Relaxed surfaces of YBiAlGaO6 (P21)

Miller indices refer to the conventional cell with roughly a = 5.3 Å, b = 5.4 Å, c = 7.6 Å, beta = 90.1°. A slab's termination, or an adsorbate's site, needn't be the most stable one. Unless it was free, the lattice is the bulk crystal's, which may come from another functional.

A (001) slab (4 Al, 4 Bi, 4 Ga, 24 O and 4 Y atoms), relaxed in r2SCAN:
40
Lattice="5.2943 0 0 0 5.4445 0 0 0 30.4707" pbc="T T F"
Bi 1.165 2.508 7.348
O 3.15 2.8 7.787
O 0.965 0.497 7.953
O 0.304 3.089 9.214
Al 3.804 2.928 9.438
Ga 1.67 0.166 9.547
O 2.707 1.611 10.121
O 2.943 4.364 10.074
O 0.793 5.402 11.279
Y 1.36 3.08 11.37
O 4.495 2.654 11.457
Y 3.926 0.392 11.587
O 2.334 1.659 12.98
O 2.802 4.438 12.973
Al 1.308 0.091 13.31
Ga 3.965 2.853 13.283
O 5.054 1.145 13.608
O 0.277 3.973 13.566
O 1.721 0.184 15.225
Bi 1.289 2.599 15.158
O 3.568 2.906 15.246
Bi 4 5.321 15.313
O 5.012 1.251 16.905
O 0.235 3.867 16.862
Ga 1.324 0.131 17.188
Al 3.981 2.813 17.16
O 2.487 1.716 17.498
O 2.955 4.381 17.491
Y 1.363 3.114 18.884
O 0.794 5.376 19.013
Y 3.929 0.358 19.101
O 4.496 2.68 19.192
O 2.581 4.334 20.35
O 2.346 1.642 20.396
Ga 3.619 2.888 20.924
Al 1.484 0.205 21.033
O 4.985 0.367 21.256
O 4.323 3.219 22.518
O 2.138 0.078 22.684
Bi 4.124 5.23 23.123

A (001) slab (4 Al, 4 Bi, 4 Ga, 24 O and 4 Y atoms), relaxed in r2SCAN:
40
Lattice="5.2943 0 0 0 5.4445 0 0 0 30.5499" pbc="T T F"
Bi 4.227 5.113 7.314
O 2.217 0.026 7.614
O 4.324 3.18 8.069
O 4.99 0.346 9.2
Ga 1.547 0.218 9.312
Al 3.627 2.912 9.61
O 2.42 1.688 10.04
O 2.655 4.316 10.122
O 4.54 2.685 11.18
Y 3.964 0.367 11.38
Y 1.367 3.136 11.587
O 0.806 5.363 11.573
O 2.447 1.676 12.975
O 2.917 4.437 13.001
Al 1.334 0.135 13.306
Ga 3.973 2.825 13.368
O 5.075 1.228 13.608
O 0.289 3.922 13.667
O 1.729 0.196 15.199
Bi 4.013 5.335 15.2
Bi 1.276 2.613 15.349
O 3.56 2.918 15.351
O 4.999 1.2 16.883
O 0.214 3.95 16.942
Ga 1.316 0.102 17.182
Al 3.955 2.857 17.244
O 2.371 1.715 17.549
O 2.841 4.398 17.575
Y 3.922 0.414 18.963
O 4.483 2.641 18.977
Y 1.325 3.09 19.17
O 0.749 5.407 19.37
O 2.634 1.593 20.428
O 2.869 4.41 20.51
Al 1.662 0.19 20.939
Ga 3.742 2.94 21.238
O 0.299 3.068 21.35
O 0.965 0.458 22.48
O 3.071 2.748 22.936
Bi 1.061 2.391 23.236
